Relaxed structures: amorphous Si90Mg10 oxynitride with 35% N

A learned potential made each cell by melting and quenching, and DFT then relaxed it at 0 K.

A cell of the glass, with its volume free (Mg4N22O41Si35), relaxed in r2SCAN+rVV10:
102
Lattice="11.1246 0 0 0 11.1246 0 0 0 11.1246" pbc="T T T"
N 5.09 8.602 0.19
Si 4.053 10.095 0.233
N 5.225 5.597 0.292
Si 0.394 1.414 0.382
O 9.946 1.133 0.518
Si 8.694 2.177 0.632
O 9.597 8.275 0.785
O 1.145 0.08 0.914
Si 10.628 4.313 0.856
Si 1.541 6.617 0.908
Si 5.604 7.084 0.941
O 7.231 7.288 0.889
Mg 5.683 1.788 0.991
Si 8.071 8.674 0.996
O 7.477 1.513 1.321
N 0.661 2.926 1.267
O 9.22 3.611 1.34
N 11.073 5.922 1.377
N 1.043 8.24 1.398
Si 1.618 9.835 1.704
Si 10.629 7.532 1.774
N 3.366 9.995 1.832
Mg 4.33 4.956 1.95
N 2.634 5.972 1.927
O 5.222 3.307 2.213
O 7.95 9.213 2.54
O 5.261 6.946 2.577
O 5.007 0.894 2.722
O 2.913 2.412 2.68
Si 1.366 2.822 2.851
O 0.946 10.161 3.176
Si 4.173 10.7 3.153
Si 4.467 2.37 3.286
N 10.111 7.75 3.447
O 1.18 4.266 3.537
Si 2.131 5.605 3.469
Si 8.543 8.46 3.862
O 3.626 5.106 3.99
Si 5.723 6.862 4.128
O 5.234 9.862 4.055
Si 1.472 0.124 4.245
O 3.077 0.145 4.191
N 0.832 1.734 4.192
N 7.434 7.245 4.391
N 1.473 6.6 4.688
Si 0.153 7.525 4.657
N 4.649 2.703 4.906
N 5.926 5.319 4.913
O 8.883 9.527 5.07
Si 4.485 4.36 5.181
O 4.742 7.701 5.157
O 8.739 4.881 5.45
Si 7.447 5.859 5.469
Si 5.071 9.244 5.548
O 1.153 10.509 5.631
Si 0.261 2.385 5.684
O 9.727 2.363 5.813
O 0.235 4.047 5.982
O 10.848 8.208 6.037
Si 9.681 3.918 6.353
O 3.547 4.395 6.522
Mg 1.782 5.38 6.532
Si 9.724 9.325 6.456
O 4.129 10.17 6.54
N 6.387 9.422 6.664
Mg 4.106 2.313 6.829
N 7.245 6.539 7.034
N 1.024 1.646 7.081
Si 0.781 11.085 7.075
O 10.357 10.616 7.187
Si 7.292 8.212 7.402
O 8.802 8.685 7.613
Si 5.365 10.59 7.611
N 5.327 1.085 7.997
N 9.588 4.134 8.004
N 0.54 6.106 8.022
O 1.769 10.581 8.225
O 2.614 7.964 8.429
Si 6.663 6.022 8.527
O 1.269 3.777 8.637
Si 1.551 2.21 8.675
O 5.163 5.433 8.733
O 3.172 2.067 8.802
Si 11.069 4.733 8.771
O 6.77 7.734 9.025
O 5.435 9.809 9.036
Si 1.308 7.104 9.065
Si 1.968 9.296 9.154
Si 4.638 1.523 9.513
O 0.557 8.54 9.497
Si 8.805 4.011 9.552
N 7.355 4.92 9.595
O 0.795 1.54 9.923
Si 5.652 4.619 10.149
Si 6.228 8.959 10.118
O 8.383 2.586 10.174
O 5.243 3.006 10.184
N 10.314 4.523 10.295
O 1.815 6.394 10.453
O 2.747 9.712 10.47
O 7.555 9.569 10.846
N 4.614 0.511 10.875

A cell of the glass, with its volume free (Mg4N22O41Si35), relaxed in r2SCAN+rVV10:
102
Lattice="10.921 0 0 0 10.921 0 0 0 10.921" pbc="T T T"
Si 4.799 10.622 0.07
O 2.441 1.973 0.352
O 7.565 2.261 0.381
N 6.271 10.068 0.44
O 6.997 7.285 0.474
O 5.712 5.02 0.754
O 9.544 0.097 0.886
N 8.48 4.807 0.856
O 4.443 8.024 0.996
Si 6.167 8.561 1.045
Si 7.172 5.797 1.156
O 0.375 6.967 1.22
O 3.495 10.658 1.299
Si 8.291 3.264 1.485
Si 2.442 1.002 1.644
O 9.731 2.539 1.831
Si 10.131 0.976 2.076
N 0.876 0.698 2.357
O 7.138 6.14 2.731
Si 0.968 6.86 2.693
O 6.186 8.665 2.659
Mg 3.65 9.082 2.703
O 7.274 3.135 2.752
O 2.069 5.658 2.892
O 2.966 1.529 3.13
N 1.78 8.26 3.225
O 9.34 0.439 3.368
O 4.638 5.758 3.359
O 10.588 6.452 3.577
Si 1.586 1.04 3.935
Si 3.201 5.404 4.007
Si 6.13 6.135 3.962
Si 6.682 3.24 4.222
Si 6.283 9.003 4.232
O 5.259 2.514 4.38
Si 1.123 9.07 4.498
N 4.724 9.71 4.546
O 7.619 9.835 4.649
Si 9.12 10.423 4.639
N 2.868 3.824 4.652
O 9.252 4.459 4.78
O 6.503 4.769 4.774
N 2.058 10.481 4.79
N 0.64 2.131 4.919
N 10.384 9.273 4.853
Si 10.148 5.803 4.983
N 6.286 7.472 4.984
O 7.644 2.548 5.334
Si 4.086 2.885 5.419
Si 1.397 3.602 5.519
N 3.263 6.366 5.486
Si 3.677 10.649 5.48
N 0.684 5.152 5.719
O 9.305 0.501 5.903
N 3.457 1.388 5.999
Si 8.658 3.599 6.002
N 9.361 6.859 5.997
O 1.07 7.825 6.038
Mg 4.627 8.031 6.096
Si 10.536 1.48 6.219
Si 10.24 8.226 6.251
Si 1.771 6.301 6.379
O 4.574 3.954 6.615
Mg 7.349 6.707 6.708
O 9.822 2.832 6.818
Si 4.104 5.517 6.854
O 3.93 9.876 6.991
O 1.809 3.123 7.085
O 7.801 4.556 7.063
N 0.712 0.685 7.237
Si 2.222 1.558 7.275
O 5.261 6.525 7.258
N 10.113 9.044 7.72
N 2.622 5.715 7.785
O 1.843 9.477 8.248
Si 0.383 10.18 8.193
O 7.881 7.457 8.341
Si 7.279 4.005 8.489
Si 3.251 10.225 8.499
N 3.016 1.058 8.701
O 6.714 2.47 8.653
Si 9.203 8.036 8.976
O 6.252 5.008 9.174
O 8.678 3.595 9.318
O 8.696 0.805 9.377
Si 2.548 5.09 9.396
N 10.274 6.925 9.629
O 0.068 10.638 9.716
Si 7.9 2.115 9.753
N 3.767 3.833 9.754
N 4.041 9.497 9.795
Si 3.515 2.105 10.017
O 3.981 6.301 9.996
O 8.815 9.176 10.096
Si 5.022 4.961 10.237
Mg 9.86 4.994 10.252
N 1.202 5.176 10.296
Si 9.467 10.599 10.284
O 4.814 1.274 10.53
O 2.036 7.84 10.455
Si 3.624 7.948 10.492
Si 0.726 6.809 10.558

A cell of the glass, with its volume free (Mg4N22O41Si35), relaxed in r2SCAN+rVV10:
102
Lattice="11.1733 0 0 0 11.1733 0 0 0 11.1733" pbc="T T T"
O 7.919 1.129 0.083
Si 2.605 2.269 0.182
O 3.662 3.575 0.278
Si 11.01 6.97 0.516
Si 9.659 9.843 0.528
O 10.658 8.546 0.557
O 4.534 9.636 0.68
O 7.17 6.774 0.929
O 5.433 1.1 1.036
N 1.325 6.428 1.068
Si 7.092 1.557 1.33
O 9.822 6.206 1.39
N 8.167 9.44 1.417
O 7.45 3.138 1.62
O 2.92 1.752 1.752
O 9.957 10.96 1.767
Si 7.445 8.013 1.944
Si 4.687 9.35 2.278
Si 4.319 1.296 2.387
O 1.001 4.198 2.587
Si 1.293 5.778 2.6
O 6.026 8.495 2.6
O 9.97 2.862 2.657
Si 8.577 10.65 2.656
N 7.412 0.77 2.814
Si 8.478 3.337 2.87
Si 9.532 6.347 2.952
N 4.333 10.896 2.958
O 8.384 7.453 3.202
N 3.506 8.605 3.246
O 5.183 2.257 3.343
O 2.775 5.916 3.336
O 8.628 4.974 3.393
O 0.976 1.788 3.486
Si 0.172 3.179 3.548
N 11.106 6.493 3.662
Si 3.323 7.203 4.108
O 1.805 10.55 4.077
Si 6.538 1.673 4.16
Si 3.353 10.121 4.16
O 8.759 10.169 4.202
N 7.653 2.977 4.322
Si 1.05 0.69 4.636
O 6.359 5.371 4.87
O 11.095 3.728 5.006
Si 7.761 4.563 4.951
Si 0.262 7.401 5.048
O 10.75 0.309 5.108
O 1.954 7.53 5.101
O 10.823 8.857 5.062
Si 9.877 10.142 5.434
N 6.164 1.038 5.633
N 4.274 7.054 5.568
N 4.135 10.104 5.603
O 1.975 1.267 5.819
O 8.692 4.888 6.14
Si 5.679 6.104 6.166
Mg 5.546 8.772 6.176
Si 4.931 0.157 6.425
Mg 10.538 4.623 6.61
O 0.063 6.788 6.564
Si 2.821 7.202 6.599
Mg 7.904 0.655 6.703
N 6.601 7.256 6.914
N 9.252 10.289 6.942
O 2.539 5.671 7.021
O 5.062 4.891 7.076
Si 2.368 1.753 7.286
O 2.926 3.264 7.266
O 5.987 10.318 7.311
N 3.867 0.907 7.611
Si 3.583 4.634 7.665
N 2.218 8.22 7.722
Si 0.602 7.951 7.788
O 1.048 1.811 8.234
Si 7.493 7.354 8.345
O 8.898 6.451 8.396
N 10.695 4.213 8.63
Si 9.4 9.63 8.557
N 7.748 0.681 8.657
N 10.655 8.578 8.678
N 7.746 8.999 8.842
Si 6.801 10.451 8.765
Si 4.483 1.177 9.155
Si 0.171 2.754 9.337
O 3.661 4.896 9.296
O 5.098 2.699 9.363
Si 9.708 5.395 9.37
O 6.591 6.684 9.542
N 5.468 11.003 9.704
O 9.993 1.963 9.782
Si 8.834 0.866 9.909
N 9.565 10.513 10.147
O 10.907 6.203 10.238
Si 4.669 3.988 10.267
N 3.393 0.944 10.515
O 8.505 5.037 10.465
N 1.259 2.985 10.652
Mg 1.565 4.999 10.745
Si 7.098 5.803 10.785
O 5.909 4.71 10.959
Si 4.623 11.064 11.11

A cell of the glass, with its volume free (Mg4N22O41Si35), relaxed in r2SCAN+rVV10:
102
Lattice="10.7401 0 0 0 10.7401 0 0 0 10.7401" pbc="T T T"
N 4.166 9.587 0.034
O 2.518 1.096 0.087
Mg 7.901 8.791 0.204
O 1.421 3.438 0.333
Si 3.011 8.415 0.307
Si 6.494 6.353 0.438
O 8.088 1.307 0.527
O 8.153 6.611 0.529
Si 2.742 2.61 0.584
Si 9.627 0.763 0.727
Si 5.332 10.606 0.671
O 6.616 3.367 0.751
O 9.793 4.61 0.754
O 10.546 7.254 1.174
O 6.592 9.823 1.342
N 9.558 9.911 1.32
Si 9.458 6.08 1.378
Si 6.986 1.986 1.515
Si 0.669 8.603 1.572
N 2.37 8.12 1.849
N 5.398 1.236 1.86
O 10.194 1.802 1.881
O 6.169 5.887 1.93
O 2.979 2.646 2.211
Si 4.458 2.232 2.864
O 7.754 2.196 2.911
O 9.15 5.747 2.931
O 0.889 4.875 2.974
O 5.1 3.693 3.105
Si 9.505 9.867 3.078
Si 5.321 5.339 3.183
N 0.327 9.197 3.176
Mg 6.392 9.567 3.215
Si 9.353 2.024 3.264
N 3.803 6.01 3.254
Si 3.158 7.548 3.259
Mg 2.607 4.441 3.428
Si 10.265 4.849 3.747
O 4.413 8.611 3.707
N 8.242 8.97 3.745
O 9.768 3.33 4.062
N 9.61 0.6 4.165
O 3.967 1.674 4.31
O 6.335 5.488 4.432
O 2.091 7.806 4.484
Si 0.847 8.798 4.744
N 5.821 10.214 5.069
O 10.363 5.423 5.243
Si 8.611 8.562 5.325
Si 4.845 8.896 5.293
O 3.003 3.91 5.466
N 10.282 8.102 5.607
O 1.25 10.129 5.639
Si 3.624 2.37 5.718
Si 9.214 0.754 5.832
O 7.74 1.547 5.843
Si 6.584 6.271 5.808
O 5.543 7.521 5.835
N 8.078 7.037 5.941
Si 9.715 6.575 6.137
Si 6.784 0.223 6.16
O 2.89 6.394 6.369
O 3.633 9.025 6.398
N 8.325 9.973 6.434
O 2.53 1.532 6.534
O 4.983 2.792 6.477
Si 2.771 4.866 6.834
Si 1.316 0.466 6.855
N 10.456 1.208 6.991
O 6.362 5.123 6.961
O 1.29 4.413 7.223
Si 3.144 7.731 7.234
O 5.976 0.457 7.557
Si 5.438 3.927 7.566
O 9.852 5.946 7.62
N 3.944 4.744 8.112
O 1.763 7.884 8.06
Si 0.072 4.808 8.192
Si 8.598 9.872 8.247
O 4.428 7.43 8.268
N 1.655 10.51 8.388
N 8.339 0.923 8.598
Si 9.878 1.703 8.639
N 9.937 9.022 8.638
Si 6.663 1.305 8.802
N 6.163 2.977 8.807
Si 0.805 8.988 8.798
N 10.179 3.38 8.969
O 7.337 9.239 9.007
Mg 5.46 8.922 9.236
Si 4.266 6.085 9.293
O 0.676 5.414 9.589
Si 1.431 0.216 10.023
O 5.86 0.693 10.077
N 10.617 0.963 10.075
N 5.608 5.352 10.077
Si 5.596 3.659 10.279
Si 0.131 4.115 10.428
O 3.281 6.886 10.352
O 6.094 7.762 10.639
N 1.365 9.205 10.57
O 4.072 3.204 10.654

A cell of the glass, with its volume free (Mg4N22O41Si35), relaxed in r2SCAN+rVV10:
102
Lattice="11.076 0 0 0 11.076 0 0 0 11.076" pbc="T T T"
O 5.795 0.24 0.002
O 6.155 2.782 0.355
N 2.536 8.739 0.409
Si 10.026 8.823 0.442
O 8.231 1.263 0.824
O 10.327 5.109 0.877
O 4.529 7.588 1.242
O 8.935 9.684 1.157
Mg 1.236 3.837 1.388
O 10.75 7.801 1.581
Si 5.478 10.974 1.563
Si 3.379 8.601 1.897
Si 10.674 6.248 2.017
O 1.188 5.778 2.26
N 4.169 10.051 2.261
Si 8.02 0.962 2.435
N 6.882 10.675 2.372
N 4.921 1.311 2.543
Si 8.185 9.615 2.608
O 1.37 2.64 2.918
O 2.616 7.902 3.141
N 7.564 2.341 3.243
Si 5.959 2.5 3.152
N 7.953 8.148 3.231
O 9.831 5.718 3.269
N 9.101 11.034 3.337
Si 4.133 0.137 3.485
Si 2.06 6.426 3.529
O 3.243 5.378 3.777
N 5.312 3.656 4.124
N 2.818 0.604 4.35
Si 1.822 2.074 4.332
N 7.35 5.644 4.606
Si 7.505 7.395 4.587
Si 9.079 5.545 4.689
O 0.944 6.594 4.692
Si 3.893 4.316 4.843
Si 8.872 0.094 4.992
O 4.878 10.515 5.066
N 2.686 3.25 5.345
Si 6.341 4.466 5.305
O 9.61 4.22 5.45
O 9.085 7.073 5.378
O 6.422 8.174 5.532
O 10.181 10.283 5.63
O 7.48 10.559 5.55
N 0.999 1.558 5.81
Si 3.446 0.006 5.875
N 9.355 1.422 5.978
Si 6.181 9.717 6.035
N 4.908 5.008 6.091
O 7.267 3.386 6.151
Si 8.856 3.026 6.291
O 2.784 6.391 6.34
Si 1.211 6.6 6.317
O 2.685 9.747 6.342
Si 10.858 0.572 6.42
Mg 9.968 8.47 6.359
Si 2.383 2.234 6.72
O 0.829 8.173 6.75
N 3.645 1.146 7.056
O 0.385 5.587 7.163
Si 4.049 5.928 7.234
Si 1.553 9.485 7.453
O 4.601 7.344 7.686
N 5.792 9.799 7.651
N 0.456 10.786 7.805
O 9.355 3.152 7.879
O 1.712 2.81 8.099
O 9.582 7.969 8.07
O 3.465 4.957 8.419
Mg 5.167 0.734 8.52
Mg 0.248 4.259 8.486
Si 5.633 8.309 8.512
O 2.182 9.177 8.904
N 6.794 7.199 9.071
Si 8.874 2.201 9.192
N 7.31 1.622 9.264
O 6.07 4.377 9.291
Si 10.107 7.205 9.306
O 9.965 1.02 9.362
O 9.935 5.535 9.378
Si 0.219 0.14 9.514
Si 2.374 2.436 9.645
N 4.06 2.26 9.667
Si 6.795 5.756 9.719
O 0.608 7.354 9.806
O 4.809 8.731 9.885
O 1.467 1.101 10.038
Si 3.064 5.026 10.016
O 3.085 6.619 10.196
Si 5.13 3.394 10.314
Si 1.38 8.735 10.267
O 9.392 3.255 10.377
N 1.767 3.938 10.383
O 9.287 7.707 10.618
N 0.068 9.818 10.573
Si 9.31 4.815 10.715
Si 3.886 7.849 10.831
Si 6.968 1.439 10.885
O 7.811 5.355 10.927
O 4.281 4.594 11.041

A cell of the glass, with its volume free (Mg3N22O40Si35), relaxed in r2SCAN+rVV10:
100
Lattice="10.6666 0 0 0 10.6666 0 0 0 10.6666" pbc="T T T"
N 3.713 8.79 0.107
Si 1.441 0.282 0.178
O 1.425 4.36 0.209
O 10.517 6.634 0.162
Si 8.313 4.178 0.259
O 1.142 9.348 0.348
O 6.62 4.248 0.356
Mg 10.552 2.638 0.546
O 2.239 6.811 0.78
Si 0.983 5.788 0.929
O 5.541 2.075 1.097
Si 5.094 9.049 1.084
N 6.059 7.651 1.52
Si 7.799 8.153 1.513
N 1.171 1.191 1.556
N 9.29 3.974 1.592
O 8.522 6.842 2.099
O 0.574 5.551 2.458
O 7.948 9.333 2.648
Si 5.389 2.206 2.675
N 4.934 9.457 2.808
Si 0.99 0.292 2.932
Si 10.021 4.551 2.932
O 4.017 1.384 3.042
O 5.335 3.784 3.134
O 10.304 10.106 3.052
Si 5.515 7.849 3.243
O 2.302 10.002 3.291
O 6.574 1.428 3.513
Si 3.832 10.519 3.592
O 0.215 3.417 3.739
Si 8.468 6.759 3.726
Si 9.054 9.51 3.884
O 8.998 5.259 4.011
N 6.826 7.199 4.137
O 4.197 7.318 4.051
O 1.566 7.082 4.33
O 0.914 1.005 4.449
N 9.529 7.929 4.36
O 3.375 4.985 4.486
Si 4.835 4.281 4.607
Si 2.992 6.532 4.827
Si 0.752 2.558 4.947
Si 7.227 1.196 4.958
N 8.411 10.519 5.159
N 3.763 0.186 5.343
Si 0.247 7.43 5.264
O 4.805 2.86 5.386
O 7.937 2.549 5.502
O 2.252 2.79 5.511
O 5.783 5.197 5.529
Si 6.548 6.611 5.713
Si 3.571 1.947 5.817
Mg 1.634 10.267 5.81
O 10.541 6.052 6.066
O 10.47 2.586 6.2
N 6.355 0.535 6.341
O 7.971 6.533 6.396
O 2.966 6.749 6.441
N 0.648 8.636 6.361
O 5.662 7.697 6.521
Si 8.979 2.9 6.745
Si 4.782 0.121 6.848
Si 7.891 10.582 6.868
Si 9.282 5.834 7.131
N 3.829 1.473 7.431
O 1.197 0.729 7.549
N 8.862 4.304 7.518
N 8.854 1.265 7.752
Si 2.768 6.671 8.049
Si 0.284 8.259 7.968
O 7.602 9.483 7.991
Si 5.311 7.993 8.061
N 4.608 9.581 8.051
N 9.735 7.052 8.329
Si 10.41 0.534 8.409
Si 2.498 1.416 8.45
O 2.276 5.243 8.549
O 4.291 6.845 8.618
O 10.251 9.623 8.56
N 1.798 7.888 8.821
O 1.92 2.825 8.917
O 6.429 7.802 9.209
O 6.339 2.195 9.307
Si 7.922 1.728 9.414
Si 2.608 4.106 9.67
Si 7.337 9.443 9.68
Si 4.247 10.038 9.71
N 2.881 0.45 9.803
O 0.259 1.015 9.88
O 8.114 0.238 9.999
N 8.87 2.891 10.027
Si 9.211 6.986 9.95
N 4.184 3.958 10.109
O 8.202 5.718 10.19
Mg 6.112 6.15 10.421
Si 5.534 3.097 10.471
Si 2.156 8.156 10.522
N 5.815 10.005 10.504
N 8.389 8.391 10.617
